Relaxed surfaces of CsSbTeSe (R3m)

Miller indices refer to the conventional cell with roughly a = 4.4 Å, c = 25.6 Å. A slab's termination, or an adsorbate's site, needn't be the most stable one. Unless it was free, the lattice is the bulk crystal's, which may come from another functional.

A (10-14) slab (5 Cs, 5 Sb, 5 Se and 5 Te atoms), relaxed in r2SCAN+rVV10 with the first 4 atoms held:
20
Lattice="4.3513 0 0 0 9.9885 0 0 0 29.9268" pbc="T T F"
Se 0 0.885 14.704
Cs 2.176 8.093 14.868
Sb 2.176 2.835 15.022
Te 0 4.987 15.223
Cs 2.176 4.24 8.019
Se 0 7.065 8.374
Sb 2.176 8.878 8.737
Te 0 1.225 8.76
Se 2.176 8.917 11.356
Sb 0 1.044 11.673
Cs 0 6.135 11.667
Te 2.176 3.082 11.947
Se 2.176 2.722 18.067
Cs 0 9.962 18.161
Sb 0 4.585 18.402
Te 2.176 6.833 18.433
Se 0 4.655 21.101
Sb 2.176 6.791 21.268
Te 0 8.791 21.71
Cs 2.176 1.99 21.754

A (11-26) slab (14 Cs, 14 Sb, 14 Se and 14 Te atoms), relaxed in r2SCAN+rVV10 with the first 20 atoms held:
56
Lattice="9.9885 0 0 -3.7911 14.5887 0 0 0 29.9796" pbc="T T F"
Te 1.196 0.311 12.867
Te -0.7 7.605 12.867
Se 7.082 0.543 13.332
Se 5.187 7.837 13.332
Sb 7.137 5.748 14.018
Sb 5.242 13.043 14.018
Cs 2.407 5.817 14.156
Cs 0.511 13.111 14.156
Te -0.7 3.712 14.81
Te -2.595 11.006 14.81
Se 5.187 3.944 15.274
Se 3.291 11.238 15.274
Sb 7.137 1.855 15.961
Sb 5.242 9.149 15.961
Cs 2.407 1.923 16.098
Cs 0.511 9.218 16.098
Te 7.393 7.112 16.752
Te 5.498 14.407 16.752
Se 5.187 0.05 17.217
Se 3.291 7.344 17.217
Cs -1.262 10.788 7.55
Cs 7.824 4.225 8.085
Sb 1.237 2.474 8.638
Te 1.277 8.335 8.758
Te 3.253 0.544 8.936
Se 9.125 1.135 9.126
Se 7.079 8.383 9.402
Sb -0.805 7.017 10.028
Cs 2.726 13.616 9.98
Cs 4.299 6.376 10.084
Sb -2.652 13.41 10.49
Te 1.244 4.116 10.921
Te -0.613 11.525 11.044
Se 5.306 11.656 11.317
Se 6.985 4.326 11.442
Cs 2.475 9.722 12.076
Sb 7.08 9.685 12.142
Cs 4.297 2.298 12.15
Sb 8.785 2.486 12.172
Sb 5.527 5.112 17.909
Sb 3.508 12.351 18.013
Cs -1.246 12.413 18.189
Te 7.59 3.189 18.527
Cs 0.278 5.763 18.585
Te 5.663 10.51 18.604
Se 3.16 3.714 19.149
Se 1.606 10.415 19.106
Sb 3.465 8.548 19.546
Sb 5.282 0.801 19.813
Te 5.926 6.499 20.494
Cs 0.49 1.592 20.597
Te 3.751 13.755 20.598
Se -0.416 14.163 20.969
Sb 3.639 5.023 21.327
Se 1.921 6.933 21.331
Cs 1.378 11.503 22.381

A (11-26) slab (20 Cs, 20 Sb, 20 Se and 20 Te atoms), relaxed in r2SCAN+rVV10 with the first 20 atoms held:
80
Lattice="9.9885 0 0 -3.7911 14.5887 0 0 0 35.8079" pbc="T T F"
Sb 7.137 1.855 15.961
Sb 5.242 9.149 15.961
Cs 2.407 1.923 16.098
Cs 0.511 9.218 16.098
Te 7.393 7.112 16.752
Te 5.498 14.407 16.752
Se 5.187 0.05 17.217
Se 3.291 7.344 17.217
Sb 5.242 5.256 17.904
Sb 3.346 12.55 17.904
Cs 0.511 5.324 18.041
Cs -1.384 12.618 18.041
Te 7.393 3.219 18.695
Te 5.498 10.513 18.695
Se 3.291 3.451 19.16
Se 1.396 10.745 19.16
Sb 5.242 1.362 19.847
Sb 3.346 8.656 19.847
Cs 0.511 1.431 19.984
Cs -1.384 8.725 19.984
Cs -1.278 11.012 7.558
Cs 7.89 4.23 8.122
Sb 1.203 2.414 8.573
Te 1.295 8.462 8.567
Te 3.236 0.512 8.836
Se 9.087 1.103 9.203
Se 7.106 8.53 9.391
Cs 4.327 6.406 9.91
Sb -0.739 7.144 9.907
Cs 2.698 13.52 9.886
Sb -2.672 13.448 10.589
Te 1.268 4.151 10.776
Te -0.592 11.576 11.092
Se 5.33 11.709 11.391
Se 6.979 4.343 11.451
Cs 2.543 9.693 11.901
Cs 4.279 2.254 12.006
Sb 8.826 2.425 12.144
Sb 7.174 9.674 12.095
Te -0.565 7.68 12.719
Te 1.183 0.337 12.976
Se 7.111 0.517 13.185
Se 5.249 7.773 13.176
Sb 7.019 5.684 13.936
Cs 2.467 5.811 14.057
Sb 5.2 12.943 14.114
Cs 0.554 13.155 14.191
Te -0.68 3.685 14.749
Te -2.591 10.973 14.834
Se 5.232 3.942 15.1
Se 3.321 11.181 15.085
Te 3.645 13.881 20.53
Te 5.529 6.574 20.562
Se 1.447 6.835 21.007
Se -0.409 14.168 21.037
Sb 3.353 4.846 21.717
Cs 8.644 4.795 21.923
Sb 1.594 12.116 21.887
Te 5.552 2.77 22.509
Cs 6.668 12.517 22.501
Te 3.711 10.026 22.573
Se 1.419 2.953 23.098
Se -0.514 10.387 23.229
Sb 3.751 0.85 23.767
Sb 1.659 8.083 23.82
Cs 6.928 8.089 24.05
Te 3.819 6.248 24.352
Te 2.075 13.525 24.383
Se -0.245 6.073 24.9
Cs 8.256 1.809 25.004
Sb 1.679 4.296 25.343
Se -2.568 14.205 25.43
Sb -0.34 11.05 25.789
Te 4.23 2.33 26.239
Te 1.937 9.35 26.422
Cs 4.859 11.823 26.603
Se -2.232 9.776 26.901
Sb 1.992 0.971 27.441
Se 0.34 2.935 27.522
Cs -0.398 7.015 28.216

A (1 1 -2 12) slab (7 Cs, 7 Sb, 7 Se and 7 Te atoms), relaxed in r2SCAN+rVV10 with the first 12 atoms held:
28
Lattice="7.5366 0 0 2.5122 12.258 0 0 0 26.3063" pbc="T T F"
Te 7.537 0.974 11.254
Sb 3.768 10.45 11.538
Cs 6.28 4.535 11.755
Se 5.024 7.831 11.987
Te 6.28 11.688 12.787
Sb 7.537 8.905 13.071
Cs 2.512 2.991 13.287
Se 8.793 6.286 13.52
Te 2.512 10.143 14.319
Sb 3.768 7.36 14.603
Cs 6.28 1.446 14.819
Se 5.024 4.741 15.052
Te 7.611 4.305 8.339
Cs 6.587 7.875 8.374
Sb 1.135 1.783 8.781
Se 4.966 10.829 9.022
Te 3.75 2.431 9.618
Cs 2.893 6.17 9.775
Sb 7.132 11.868 10.047
Se 8.844 9.252 10.599
Te 6.19 8.628 15.868
Sb 7.908 6.052 16.021
Se 1.496 3.328 16.557
Cs 4.58 12.075 16.774
Sb 3.901 3.896 17.341
Te 2.592 7.245 17.332
Se 4.821 1.524 17.815
Cs 8.435 10.433 18.108

A (11-29) slab (7 Cs, 7 Sb, 7 Se and 7 Te atoms), relaxed in r2SCAN+rVV10 with the first 9 atoms held:
28
Lattice="7.5366 0 0 -1.2561 10.8224 0 0 0 28.2918" pbc="T T F"
Sb 0 10.086 12.345
Se 1.256 7.557 13.16
Te 3.768 0.666 13.405
Cs 2.512 4.262 13.396
Sb 3.768 8.774 14.08
Se 5.024 6.245 14.895
Cs 6.28 2.95 15.132
Te 6.28 10.177 15.14
Sb 0 7.462 15.816
Cs 5.909 10.137 8.088
Te 0.043 4.924 8.18
Sb 1.16 2.633 9.142
Se 1.376 10.103 9.728
Cs 2.723 6.922 9.755
Te 3.788 3.299 9.857
Sb 4.677 0.546 10.71
Se 5.176 8.939 11.329
Cs 6.308 5.653 11.56
Te 0.008 2.086 11.707
Se 1.2 4.855 16.605
Te 2.486 8.916 16.721
Cs 2.581 1.63 16.896
Sb 4.204 6.275 17.439
Se 5.203 3.813 18.295
Te 6.325 7.827 18.483
Sb 0.123 4.418 19.016
Cs 5.6 0.209 19.52
Se 0.904 2.147 19.723
